Relaxed structures: Pbcn V2C(110) on Fm-3m Cu(100)

1 cell of V2C(110) on 6 of Cu(100), with [001] along [011]; the film is strained by +3.8% and +1.0% in the plane and −1.2% along its normal. The learned potential PET-MAD placed the film on the substrate, for up to three pairs of terminations. DFT then relaxed up to 6 Å on each side of the interface, with the rest of the substrate held and the rest of the film rigid, and the same atoms of each slab alone.

The interface (16 C, 42 Cu and 32 V atoms), relaxed in r2SCAN+rVV10:
90
Lattice="5.0479 0 0 0 7.5718 0 0 0 38.4" pbc="T T F"
Cu 0 2.523 6.759
Cu 2.524 2.523 6.759
Cu 0 5.047 6.759
Cu 2.524 5.047 6.759
Cu 0 7.57 6.759
Cu 2.524 7.57 6.759
Cu 1.261 1.261 8.477
Cu 3.785 1.261 8.477
Cu 1.261 3.784 8.477
Cu 3.785 3.784 8.477
Cu 1.261 6.308 8.477
Cu 3.785 6.308 8.477
Cu 0.001 0.001 10.255
Cu 2.525 0.001 10.255
Cu 0.001 2.525 10.255
Cu 2.525 2.525 10.255
Cu 0.001 5.049 10.255
Cu 2.525 5.049 10.255
Cu 1.262 1.262 12.009
Cu 3.786 1.262 12.009
Cu 1.262 3.786 12.009
Cu 3.786 3.786 12.009
Cu 1.262 6.31 12.009
Cu 3.786 6.31 12.009
Cu 0 2.525 13.776
Cu 2.522 2.526 13.774
Cu 2.52 5.077 13.799
Cu 5.033 5.073 13.8
Cu 0.002 7.531 13.786
Cu 2.538 7.532 13.784
Cu 1.284 1.187 15.47
Cu 3.804 1.224 15.495
Cu 1.244 3.836 15.489
Cu 3.754 3.815 15.55
Cu 1.266 6.311 15.724
Cu 3.783 6.306 15.679
Cu 2.468 2.402 17.138
Cu 0.072 2.563 17.131
Cu 0.075 0.219 17.384
Cu 2.362 4.852 17.466
Cu 4.913 5.021 17.481
Cu 2.772 0.026 17.574
V 3.775 3.118 19.027
V 1.175 6.589 19.054
V 1.576 1.575 19.517
V 3.448 5.506 19.628
V 4.118 0.547 20.269
V 0.885 4.324 20.285
C 5.039 2.425 20.366
C 5.025 6.234 20.528
C 2.471 1.255 21.274
V 3.37 3.142 21.346
C 2.515 5.049 21.32
V 1.617 6.938 21.426
V 0.84 2.071 22.134
V 4.124 5.856 22.211
V 3.388 0.794 23.031
V 1.599 4.561 23.042
C 5.03 1.578 23.906
V 4.161 3.471 23.892
C 5.026 5.356 23.932
V 0.84 7.269 23.898
C 2.503 0.396 24.779
V 1.635 2.278 24.838
C 2.503 4.182 24.779
V 3.371 6.065 24.836
V 4.148 1.169 25.649
V 0.858 4.953 25.648
V 3.384 3.722 26.539
V 1.621 7.505 26.541
C 5.026 0.706 27.392
V 0.85 2.611 27.356
C 5.029 4.492 27.393
V 4.157 6.397 27.359
V 3.39 1.402 28.336
C 2.48 3.287 28.278
V 1.614 5.188 28.338
C 2.527 7.073 28.279
V 0.886 0.269 29.111
V 4.12 4.056 29.113
V 1.624 2.896 30.102
V 3.385 6.681 30.105
V 4.257 1.743 30.788
V 0.751 5.529 30.786
C 5.002 3.65 30.946
C 0.008 7.436 30.947
V 1.794 0.423 31.542
V 3.217 4.209 31.542
C 2.63 2.261 31.693
C 2.377 6.048 31.691

The strained slab of Pbcn V2C(110) alone (16 C and 32 V atoms), relaxed in r2SCAN+rVV10:
48
Lattice="5.0479 0 0 0 7.5718 0 0 0 25.92" pbc="T T F"
V 3.732 3 6.607
V 1.267 6.782 6.607
V 1.679 1.564 7.283
V 3.323 5.351 7.283
V 4.142 0.511 7.942
C 0.013 2.38 7.936
V 0.861 4.296 7.942
C 4.989 6.166 7.938
V 3.394 3.087 8.915
V 1.609 6.872 8.915
C 2.482 1.198 8.985
C 2.52 4.984 8.985
V 0.815 2.044 9.784
V 4.187 5.83 9.785
V 3.403 0.744 10.671
V 1.599 4.529 10.671
C 5.033 1.54 11.544
V 4.16 3.439 11.524
C 5.017 5.325 11.545
V 0.842 7.225 11.524
C 2.501 0.357 12.407
C 2.501 4.142 12.407
V 1.633 2.238 12.465
V 3.369 6.026 12.464
V 4.146 1.129 13.276
V 0.856 4.914 13.276
V 3.382 3.682 14.167
V 1.619 7.465 14.168
C 5.023 0.667 15.02
V 0.848 2.572 14.984
C 5.026 4.452 15.021
V 4.154 6.357 14.986
C 2.478 3.248 15.906
C 2.524 7.033 15.907
V 3.388 1.363 15.964
V 1.612 5.148 15.965
V 0.883 0.229 16.739
V 4.118 4.017 16.74
V 1.622 2.856 17.73
V 3.383 6.641 17.732
V 4.255 1.704 18.416
V 0.748 5.49 18.414
C 5 3.611 18.574
C 0.005 7.396 18.574
V 1.792 0.383 19.17
V 3.214 4.169 19.17
C 2.628 2.221 19.321
C 2.375 6.009 19.319

The interface (16 C, 42 Cu and 32 V atoms), relaxed in r2SCAN+rVV10:
90
Lattice="5.0479 0 0 0 7.5718 0 0 0 38.4" pbc="T T F"
Cu 0 2.523 6.703
Cu 2.524 2.523 6.703
Cu 0 5.047 6.703
Cu 2.524 5.047 6.703
Cu 0 7.57 6.703
Cu 2.524 7.57 6.703
Cu 1.261 1.261 8.421
Cu 3.785 1.261 8.421
Cu 1.261 3.784 8.421
Cu 3.785 3.784 8.421
Cu 1.261 6.308 8.421
Cu 3.785 6.308 8.421
Cu 0.001 0.001 10.198
Cu 2.525 0.001 10.198
Cu 0.001 2.525 10.198
Cu 2.525 2.525 10.198
Cu 0.001 5.049 10.198
Cu 2.525 5.049 10.198
Cu 1.262 1.262 11.952
Cu 3.786 1.262 11.952
Cu 1.262 3.786 11.952
Cu 3.786 3.786 11.952
Cu 1.262 6.31 11.952
Cu 3.786 6.31 11.952
Cu 5.047 0.052 13.717
Cu 0.006 2.488 13.713
Cu 2.518 2.47 13.732
Cu 2.489 5.047 13.747
Cu 5.045 5.038 13.723
Cu 2.526 0.042 13.768
Cu 1.228 3.618 15.45
Cu 3.744 3.737 15.411
Cu 1.178 6.423 15.431
Cu 3.814 6.36 15.438
Cu 3.922 1.312 15.6
Cu 1.419 1.19 16.05
Cu 2.402 5.244 16.958
Cu 5.014 4.794 17.061
Cu 2.559 3.01 17.444
Cu 3.285 7.569 17.512
Cu 4.845 2.351 17.693
Cu 0.834 6.893 17.939
V 1.843 1.419 18.981
V 3.626 5.41 18.976
V 1.057 4.253 19.552
C 0.252 2.311 19.665
C 0.209 6.137 19.712
V 4.421 0.466 19.806
V 3.641 3.027 20.525
C 2.733 1.158 20.649
C 2.683 4.9 20.59
V 1.838 6.79 20.634
V 1.108 1.976 21.496
V 4.317 5.693 21.483
V 1.804 4.443 22.318
V 3.6 0.673 22.352
V 1.04 7.137 23.14
C 0.186 1.457 23.212
V 4.353 3.349 23.151
C 0.173 5.231 23.211
C 2.699 0.262 24.071
V 1.831 2.144 24.129
C 2.699 4.048 24.071
V 3.567 5.931 24.127
V 4.344 1.035 24.94
V 1.054 4.819 24.94
V 3.58 3.588 25.831
V 1.817 7.371 25.832
V 1.046 2.475 26.642
V 4.353 6.262 26.643
C 0.174 0.572 26.7
C 0.177 4.357 26.701
V 3.579 1.258 27.622
C 2.697 3.161 27.558
V 1.819 5.044 27.624
C 2.701 6.947 27.558
V 1.056 0.133 28.433
V 4.342 3.92 28.433
V 1.849 2.733 29.307
V 3.552 6.519 29.305
V 4.399 1.594 30.248
C 0.172 3.487 30.172
V 1.004 5.382 30.244
C 0.182 7.271 30.173
V 1.948 0.382 30.903
V 3.454 4.167 30.902
C 2.747 2.242 31.192
C 2.654 6.026 31.19
V 1.075 2.915 31.755
V 4.323 6.701 31.755

The strained slab of Pbcn V2C(110) alone (16 C and 32 V atoms), relaxed in r2SCAN+rVV10:
48
Lattice="5.0479 0 0 0 7.5718 0 0 0 25.92" pbc="T T F"
V 1.767 1.557 6.593
V 3.627 5.34 6.593
C 0.109 2.263 7.128
C 0.237 6.049 7.128
V 4.47 0.356 7.473
V 0.923 4.142 7.474
V 3.548 2.939 8.127
V 1.846 6.724 8.127
C 2.708 1.049 8.18
C 2.686 4.835 8.18
V 1.046 1.835 9.033
V 4.347 5.621 9.033
V 3.583 0.661 9.912
V 1.81 4.447 9.912
V 4.36 3.339 10.699
V 1.034 7.125 10.699
C 0.175 1.441 10.789
C 0.171 5.227 10.789
C 2.697 0.239 11.645
C 2.697 4.025 11.645
V 1.828 2.121 11.703
V 3.564 5.908 11.702
V 4.342 1.012 12.514
V 1.052 4.796 12.514
V 3.577 3.565 13.405
V 1.815 7.348 13.406
V 1.044 2.452 14.217
V 4.35 6.239 14.218
C 0.171 0.548 14.274
C 0.175 4.334 14.275
C 2.695 3.138 15.133
C 2.699 6.924 15.133
V 3.576 1.235 15.197
V 1.816 5.021 15.198
V 1.053 0.11 16.008
V 4.34 3.897 16.008
V 1.846 2.71 16.881
V 3.549 6.496 16.88
C 0.169 3.464 17.746
C 0.18 7.248 17.748
V 4.396 1.571 17.822
V 1.002 5.359 17.818
V 1.946 0.359 18.477
V 3.452 4.144 18.477
C 2.744 2.219 18.766
C 2.651 6.003 18.765
V 1.072 2.892 19.329
V 4.32 6.678 19.329

The interface (16 C, 42 Cu and 32 V atoms), relaxed in r2SCAN+rVV10:
90
Lattice="5.0479 0 0 0 7.5718 0 0 0 38.4" pbc="T T F"
Cu 0 2.523 6.7
Cu 2.524 2.523 6.7
Cu 0 5.047 6.7
Cu 2.524 5.047 6.7
Cu 0 7.57 6.7
Cu 2.524 7.57 6.7
Cu 1.261 1.261 8.418
Cu 3.785 1.261 8.418
Cu 1.261 3.784 8.418
Cu 3.785 3.784 8.418
Cu 1.261 6.308 8.418
Cu 3.785 6.308 8.418
Cu 0.001 0.001 10.195
Cu 2.525 0.001 10.195
Cu 0.001 2.525 10.195
Cu 2.525 2.525 10.195
Cu 0.001 5.049 10.195
Cu 2.525 5.049 10.195
Cu 1.262 1.262 11.949
Cu 3.786 1.262 11.949
Cu 1.262 3.786 11.949
Cu 3.786 3.786 11.949
Cu 1.262 6.31 11.949
Cu 3.786 6.31 11.949
Cu 0.041 2.538 13.74
Cu 2.532 2.551 13.709
Cu 2.487 5.055 13.74
Cu 0.019 7.552 13.73
Cu 2.506 7.562 13.68
Cu 5.035 5.06 13.76
Cu 3.802 1.285 15.394
Cu 1.36 1.195 15.473
Cu 3.79 3.805 15.499
Cu 3.654 6.383 15.454
Cu 1.302 3.814 15.567
Cu 1.19 6.244 15.685
Cu 4.949 0.137 17.133
Cu 2.673 2.402 17.219
Cu 0.164 2.504 17.177
Cu 4.381 5.213 17.337
Cu 2.559 7.274 17.606
Cu 1.633 4.509 18.096
C 5.032 1.317 18.917
C 4.891 5.059 19.158
V 4.161 3.152 19.257
V 0.616 6.914 19.284
C 2.434 0.012 19.745
V 1.641 1.873 19.82
C 2.416 3.813 19.85
V 3.216 5.691 19.986
V 4.068 0.77 20.621
V 0.83 4.552 20.743
V 3.321 3.312 21.642
V 1.514 7.125 21.61
V 0.748 2.226 22.396
V 4.069 6.033 22.412
C 4.921 0.349 22.456
C 4.939 4.125 22.495
C 2.401 2.922 23.347
C 2.41 6.716 23.341
V 3.265 1.024 23.395
V 1.548 4.811 23.413
V 4.051 3.705 24.21
V 0.761 7.489 24.21
V 1.524 2.469 25.102
V 3.287 6.258 25.101
V 4.059 1.361 25.914
V 0.753 5.145 25.913
C 4.929 3.241 25.97
C 4.932 7.027 25.971
C 2.414 2.043 26.838
V 3.277 3.931 26.849
C 2.399 5.829 26.837
V 1.535 0.144 26.851
V 0.788 2.833 27.694
V 4.025 6.621 27.695
V 3.251 1.559 28.599
V 1.563 5.344 28.601
V 0.765 0.469 29.439
C 4.922 2.355 29.383
V 4.048 4.256 29.439
C 4.94 6.14 29.382
V 1.51 3.046 30.406
V 3.305 6.832 30.405
C 2.43 1.168 30.455
C 2.384 4.953 30.456
V 4.113 1.986 31.09
V 0.7 5.773 31.09
V 1.081 0.566 31.78
V 3.737 4.35 31.776

The strained slab of Pbcn V2C(110) alone (16 C and 32 V atoms), relaxed in r2SCAN+rVV10:
48
Lattice="5.0479 0 0 0 7.5718 0 0 0 25.92" pbc="T T F"
C 5.015 1.403 6.615
C 4.708 5.189 6.615
V 4.156 3.196 6.792
V 0.519 6.983 6.792
C 2.339 3.771 7.349
C 2.336 7.558 7.348
V 1.578 1.876 7.522
V 3.097 5.662 7.522
V 3.983 0.756 8.152
V 0.692 4.542 8.152
V 3.272 3.361 9.172
V 1.403 7.146 9.172
C 4.831 0.363 10.013
V 0.697 2.248 9.96
C 4.892 4.149 10.013
V 3.977 6.034 9.96
V 3.191 1.043 10.936
C 2.34 2.949 10.884
V 1.483 4.828 10.937
C 2.334 6.735 10.883
V 3.982 3.731 11.752
V 0.692 7.515 11.752
V 1.455 2.495 12.644
V 3.218 6.284 12.643
V 3.991 1.387 13.456
C 4.86 3.267 13.512
V 0.684 5.171 13.455
C 4.863 7.053 13.513
V 1.466 0.171 14.393
C 2.345 2.069 14.38
V 3.208 3.957 14.391
C 2.33 5.855 14.38
V 0.719 2.859 15.237
V 3.956 6.647 15.237
V 3.182 1.585 16.141
V 1.494 5.37 16.143
C 4.853 2.381 16.925
C 4.872 6.166 16.924
V 0.696 0.495 16.981
V 3.979 4.282 16.981
V 1.441 3.072 17.948
V 3.236 6.858 17.947
C 2.361 1.194 17.998
C 2.315 4.979 17.999
V 4.044 2.012 18.632
V 0.631 5.799 18.633
V 1.012 0.592 19.322
V 3.668 4.376 19.318
